Relaxed point defects in Zn2SnO4 (Imma)

Each is one defect in a periodic cell, named by the atoms that it adds and removes. Nearby atoms may have rearranged, and its site needn't be the most stable one. Unless it was free, the lattice is the bulk crystal's, which may come from another functional.

One interstitial Zn atom (O40Sn10Zn21), relaxed in r2SCAN with the lattice free:
71
Lattice="0.0005 0.0033 -8.8051 9.0351 -3.1498 -13.207 15.0647 -15.7434 -39.618" pbc="T T T"
O 22.537 -17.287 -57.147
Zn 21.059 -17.296 -54.301
O 19.578 -17.288 -52.808
Zn 21.292 -17.296 -51.54
O 17.952 -15.779 -50.762
O 20.943 -15.725 -50.494
O 19.734 -17.302 -48.344
Zn 17.128 -14.183 -46.674
O 15.241 -15.719 -46.331
O 18.232 -15.665 -46.063
Zn 14.892 -14.148 -45.285
Sn 18.092 -15.724 -44.01
O 16.606 -14.156 -44.017
O 19.461 -14.13 -44.014
Sn 18.036 -12.564 -44.036
Zn 15.125 -14.148 -42.524
O 15.095 -12.448 -41.604
Zn 18.137 -14.1 -40.899
O 13.647 -14.157 -39.678
O 16.45 -14.145 -39.676
O 16.475 -10.998 -39.598
Sn 15.034 -12.545 -39.549
O 15.164 -12.569 -37.52
Zn 15.095 -10.896 -36.44
Sn 12.092 -12.537 -35.255
O 10.652 -10.984 -35.186
O 13.475 -10.969 -35.227
O 12.139 -12.438 -33.197
Zn 13.653 -10.99 -33.061
O 12.135 -9.518 -33.15
Zn 10.764 -10.979 -32.868
O 15.112 -9.571 -32.853
Zn 12.058 -7.877 -32.026
O 13.654 -10.982 -30.793
O 10.446 -7.87 -30.806
Zn 12.048 -10.901 -29.568
O 9.046 -9.317 -28.775
Zn 7.585 -7.86 -28.558
Zn 10.56 -7.85 -28.603
O 12.043 -9.283 -28.453
O 12.073 -6.383 -28.432
Sn 12.046 -9.411 -26.399
O 13.474 -7.866 -26.413
O 10.673 -7.831 -26.401
Zn 9.061 -7.823 -25.181
O 6.008 -6.13 -24.354
Zn 10.355 -4.722 -24.339
O 9.154 -9.511 -24.078
O 8.985 -6.182 -24.057
O 7.644 -7.838 -21.989
Sn 9.073 -6.292 -22.003
O 7.644 -4.732 -21.98
O 10.467 -4.716 -22.021
Sn 9.027 -3.163 -21.952
Zn 6.025 -4.805 -20.767
O 9.076 -6.42 -19.949
Zn 9.071 -4.803 -18.834
Sn 6.085 -3.155 -17.658
Sn 6.042 -6.277 -17.597
O 4.645 -4.703 -17.609
O 7.465 -4.722 -17.609
O 6.024 -3.252 -15.603
Zn 4.499 -4.69 -15.442
Zn 7.466 -4.713 -15.34
O 8.98 -3.265 -15.205
Sn 3.083 -3.136 -13.171
O 2.929 -3.043 -11.117
O 5.955 -3.134 -10.882
Zn 3.992 -1.517 -10.533
Zn 2.982 -1.604 -7.503
O 1.658 -1.574 -4.388
